Relaxed surfaces of CuSn (P63/mmc)

Miller indices refer to the conventional cell with roughly a = 4.1 Å, c = 5.1 Å. A slab's termination, or an adsorbate's site, needn't be the most stable one. Unless it was free, the lattice is the bulk crystal's, which may come from another functional.

A (11-22) slab (14 Cu and 14 Sn atoms), relaxed in r2SCAN:
28
Lattice="6.5042 0 0 0 7.1614 0 0 0 25.451" pbc="T T F"
Sn 1.051 4.62 7.711
Sn 3.903 5.909 7.905
Cu 1.824 0.049 8.846
Cu 5.16 3.792 8.769
Sn 6.125 1.477 9.321
Sn 2.861 2.556 9.298
Cu 6.153 6.081 9.435
Cu 3.899 0.148 10.276
Cu 0.623 3.761 10.364
Sn 4.737 4.797 11.211
Sn 1.725 6.059 11.244
Cu 5.865 0.108 11.812
Cu 2.559 3.552 11.863
Sn 3.531 1.247 12.726
Sn 0.279 2.442 12.726
Cu 1.197 0.108 13.639
Cu 4.502 3.552 13.588
Sn 2.324 4.797 14.24
Sn 5.337 6.059 14.207
Cu 6.438 3.761 15.088
Cu 3.162 0.148 15.175
Cu 0.909 6.081 16.016
Sn 0.937 1.477 16.13
Sn 4.2 2.556 16.153
Cu 5.237 0.049 16.605
Cu 1.902 3.792 16.682
Sn 3.158 5.909 17.546
Sn 6.01 4.62 17.74

A (11-22) slab (14 Cu and 14 Sn atoms), relaxed in r2SCAN with the first 12 atoms held:
28
Lattice="6.5042 0 0 0 7.1614 0 0 0 24.6531" pbc="T T F"
Sn 4.845 4.774 10.332
Sn 1.593 5.968 10.332
Cu 5.814 0 11.13
Cu 2.562 3.581 11.13
Sn 3.531 1.194 11.928
Sn 0.279 2.387 11.928
Cu 1.248 0 12.726
Cu 4.5 3.581 12.726
Sn 2.217 4.774 13.523
Sn 5.469 5.968 13.523
Cu 3.186 0 14.321
Cu 6.438 3.581 14.321
Sn 0.881 4.913 7.29
Sn 4.134 5.829 7.29
Cu 1.936 0.034 8.032
Cu 5.188 3.547 8.032
Sn 6.113 1.097 8.571
Sn 2.861 2.484 8.571
Cu 3.883 0.03 9.581
Cu 0.631 3.551 9.581
Sn 0.949 1.265 15.139
Sn 4.201 2.315 15.139
Cu 1.925 3.628 15.87
Cu 5.177 7.114 15.87
Sn 6.2 4.704 16.787
Sn 2.948 6.038 16.787
Cu 3.91 3.71 17.251
Cu 0.658 7.032 17.251

A (21-30) slab (16 Cu and 16 Sn atoms), relaxed in r2SCAN:
32
Lattice="5.0209 0 0 0 10.9392 0 0 0 25.107" pbc="T T F"
Sn 1.334 8.147 7.481
Sn 3.844 6.463 8.085
Cu 0.06 4.195 8.646
Cu 2.607 4.195 8.646
Sn 1.334 1.924 8.865
Sn 3.844 10.238 9.06
Cu 1.333 10.22 9.221
Cu 0.078 7.999 9.967
Cu 2.589 7.999 9.967
Sn 1.334 5.692 10.363
Sn 3.844 3.089 10.694
Cu 0.095 0.79 11.029
Cu 2.572 0.79 11.029
Sn 1.333 9.443 11.894
Sn 3.844 7.053 12.164
Cu 0.078 4.688 12.554
Cu 2.589 4.688 12.553
Sn 1.334 2.323 12.943
Sn 3.844 10.873 13.213
Cu 0.062 8.587 14.078
Cu 2.605 8.587 14.078
Sn 1.333 6.287 14.413
Sn 3.844 3.684 14.744
Cu 0.079 1.377 15.14
Cu 2.588 1.377 15.14
Cu 3.844 10.095 15.886
Sn 1.334 10.077 16.047
Sn 3.844 7.453 16.242
Cu 0.097 5.182 16.461
Cu 2.57 5.182 16.461
Sn 1.333 2.913 17.022
Sn 3.844 1.229 17.626

A (10-10) slab (8 Cu and 8 Sn atoms), relaxed in r2SCAN:
16
Lattice="4.1346 0 0 0 5.0209 0 0 0 27.4092" pbc="T T F"
Sn 0 3.766 7.299
Cu 2.067 2.519 8.393
Cu 2.067 5.013 8.393
Sn 0 1.255 9.413
Sn 2.067 3.766 10.766
Cu 0 0.012 11.906
Cu 0 2.498 11.906
Sn 2.067 1.255 13.116
Sn 0 3.766 14.293
Cu 2.067 2.523 15.504
Cu 2.067 5.009 15.504
Sn 0 1.255 16.644
Sn 2.067 3.766 17.996
Cu 0 0.008 19.016
Cu 0 2.502 19.016
Sn 2.067 1.255 20.11

A (11-21) slab (28 Cu and 28 Sn atoms), relaxed in r2SCAN with the first 22 atoms held:
56
Lattice="6.5042 0 0 1.3808 11.957 0 0 0 27.6613" pbc="T T F"
Cu 4.566 5.567 11.441
Cu 2.005 11.546 11.441
Sn 2.907 0.942 11.919
Sn 6.849 6.921 11.919
Cu 6.504 4.289 12.397
Cu 3.942 10.268 12.397
Sn 6.159 1.657 12.875
Sn 3.597 7.636 12.875
Cu 1.938 3.011 13.353
Cu 5.88 8.99 13.353
Sn 4.221 4.365 13.831
Sn 1.659 10.344 13.831
Cu 3.876 1.733 14.309
Cu 1.314 7.712 14.309
Sn 0.969 5.08 14.786
Sn 4.911 11.058 14.786
Cu 5.814 0.455 15.264
Cu 3.252 6.434 15.264
Sn 1.593 1.809 15.742
Sn 5.535 7.788 15.742
Cu 5.19 5.156 16.22
Cu 2.628 11.134 16.22
Sn 1.228 9.271 7.273
Sn 1.931 6.09 7.811
Cu 3.349 10.682 7.772
Sn 5.662 11.91 8.084
Cu 5.33 9.356 8.529
Cu 1.28 3.464 8.714
Sn 0.867 0.797 8.925
Sn 4.687 6.826 8.891
Cu 3.172 1.999 9.473
Cu 7.171 7.96 9.468
Cu 6.796 5.453 9.815
Sn 5.376 3.341 9.927
Sn 3 9.403 9.999
Cu 5.164 0.779 10.508
Cu 2.577 6.756 10.518
Sn 6.248 10.122 10.902
Sn 2.4 4.102 10.979
Sn 2.158 8.535 16.669
Sn 4.752 2.558 16.75
Cu 0.583 3.821 17.091
Cu 4.508 9.805 17.191
Sn 6.828 11.131 17.651
Sn 2.814 5.082 17.766
Cu 4.243 7.199 17.896
Cu 2.412 2.479 18.189
Cu 6.423 8.497 18.205
Sn 3.584 11.8 18.733
Sn 6.356 5.794 18.846
Cu 4.407 1.265 18.989
Cu 2.029 7.421 19.072
Sn 6.551 2.723 19.49
Cu 6.386 0.12 19.884
Sn 4.224 8.986 19.885
Sn 7.51 9.537 20.414

A (11-22) slab with H added as an adsorbate (10 Cu, 1 H and 10 Sn atoms), relaxed in RPBE with the first 11 atoms held:
21
Lattice="6.6598 0 0 0 7.3454 0 0 0 22.4548" pbc="T T F"
Sn 1.14 4.641 6.387
Sn 3.918 6.093 6.607
Cu 5.297 3.912 7.439
Cu 1.854 0.108 7.589
Cu 6.266 6.264 7.968
Sn 6.254 1.542 8.299
Sn 2.983 2.67 8.272
Cu 3.97 0.18 9.123
Cu 0.645 3.864 9.145
Sn 4.949 4.967 9.977
Sn 1.619 6.255 9.977
Cu 5.942 0.215 10.763
Cu 2.598 3.882 10.82
Sn 3.685 1.569 11.562
Sn 0.243 2.717 11.653
Cu 3.561 6.29 11.919
Cu 1.355 0.25 12.293
Cu 4.661 3.924 12.595
Sn 5.884 6.282 13.263
Sn 2.184 4.612 13.579
H 3.93 3.579 14.02

A (11-22) slab with H added as an adsorbate (10 Cu, 1 H and 10 Sn atoms), relaxed in RPBE with the first 11 atoms held:
21
Lattice="6.6598 0 0 0 7.3454 0 0 0 22.4548" pbc="T T F"
Sn 1.14 4.641 6.387
Sn 3.918 6.093 6.607
Cu 5.297 3.912 7.439
Cu 1.854 0.108 7.589
Cu 6.266 6.264 7.968
Sn 6.254 1.542 8.299
Sn 2.983 2.67 8.272
Cu 3.97 0.18 9.123
Cu 0.645 3.864 9.145
Sn 4.949 4.967 9.977
Sn 1.619 6.255 9.977
Cu 5.901 0.147 10.892
Cu 2.562 3.892 10.868
Sn 3.611 1.541 11.576
Sn 0.252 2.58 11.625
Cu 3.638 6.25 11.958
Cu 1.395 0.082 12.377
Cu 4.619 3.91 12.515
Sn 5.985 6.052 13.372
Sn 2.07 4.664 13.587
H 5.571 6.871 14.874

A (11-22) slab with H added as an adsorbate (10 Cu, 1 H and 10 Sn atoms), relaxed in RPBE with the first 11 atoms held:
21
Lattice="6.6598 0 0 0 7.3454 0 0 0 22.4548" pbc="T T F"
Sn 1.14 4.641 6.387
Sn 3.918 6.093 6.607
Cu 5.297 3.912 7.439
Cu 1.854 0.108 7.589
Cu 6.266 6.264 7.968
Sn 6.254 1.542 8.299
Sn 2.983 2.67 8.272
Cu 3.97 0.18 9.123
Cu 0.645 3.864 9.145
Sn 4.949 4.967 9.977
Sn 1.619 6.255 9.977
Cu 5.948 0.141 10.9
Cu 2.543 3.951 10.88
Sn 3.697 1.637 11.403
Sn 0.245 2.672 11.684
Cu 3.702 6.362 12.015
Cu 1.406 0.164 12.37
Cu 4.576 3.914 12.485
Sn 6.094 5.917 13.318
H 2.673 6.803 13.292
Sn 2.214 4.631 13.678

A (11-22) slab with OH added as an adsorbate (10 Cu, 1 H, 1 O and 10 Sn atoms), relaxed in RPBE with the first 11 atoms held:
22
Lattice="6.6598 0 0 0 7.3454 0 0 0 22.4548" pbc="T T F"
Sn 1.14 4.641 6.387
Sn 3.918 6.093 6.607
Cu 5.297 3.912 7.439
Cu 1.854 0.108 7.589
Cu 6.266 6.264 7.968
Sn 6.254 1.542 8.299
Sn 2.983 2.67 8.272
Cu 3.97 0.18 9.123
Cu 0.645 3.864 9.145
Sn 4.949 4.967 9.977
Sn 1.619 6.255 9.977
Cu 5.926 0.129 10.871
Cu 2.544 3.93 10.911
Sn 3.64 1.616 11.546
Sn 0.251 2.541 11.578
Cu 3.646 6.334 11.79
Cu 1.443 0.076 12.444
Cu 4.585 3.927 12.54
Sn 6.119 5.904 13.325
Sn 2.874 5.432 14.2
H 4.612 0.293 14.845
O 4.739 6.674 14.9

A (11-22) slab with OH added as an adsorbate (10 Cu, 1 H, 1 O and 10 Sn atoms), relaxed in RPBE with the first 11 atoms held:
22
Lattice="6.6598 0 0 0 7.3454 0 0 0 22.4548" pbc="T T F"
Sn 1.14 4.641 6.387
Sn 3.918 6.093 6.607
Cu 5.297 3.912 7.439
Cu 1.854 0.108 7.589
Cu 6.266 6.264 7.968
Sn 6.254 1.542 8.299
Sn 2.983 2.67 8.272
Cu 3.97 0.18 9.123
Cu 0.645 3.864 9.145
Sn 4.949 4.967 9.977
Sn 1.619 6.255 9.977
Cu 5.897 0.122 10.8
Cu 2.61 3.899 10.828
Sn 3.584 1.548 11.54
Sn 0.256 2.564 11.562
Cu 3.681 6.301 11.951
Cu 1.302 0.077 12.374
Cu 4.5 3.857 12.569
Sn 1.89 4.894 13.388
Sn 5.711 6.57 13.744
O 5.257 4.454 14.34
H 6.059 3.962 14.599

A (11-22) slab (10 Cu and 10 Sn atoms), relaxed in RPBE with the first 11 atoms held:
20
Lattice="6.6598 0 0 0 7.3454 0 0 0 22.4548" pbc="T T F"
Sn 1.14 4.641 6.387
Sn 3.918 6.093 6.607
Cu 5.297 3.912 7.439
Cu 1.854 0.108 7.589
Cu 6.266 6.264 7.968
Sn 6.254 1.542 8.299
Sn 2.983 2.67 8.272
Cu 3.97 0.18 9.123
Cu 0.645 3.864 9.145
Sn 4.949 4.967 9.977
Sn 1.619 6.255 9.977
Cu 5.925 0.181 10.837
Cu 2.591 3.867 10.794
Sn 3.639 1.547 11.632
Sn 0.246 2.674 11.664
Cu 3.631 6.27 11.965
Cu 1.378 0.118 12.353
Cu 4.592 3.928 12.505
Sn 5.962 6.121 13.356
Sn 2.071 4.636 13.536
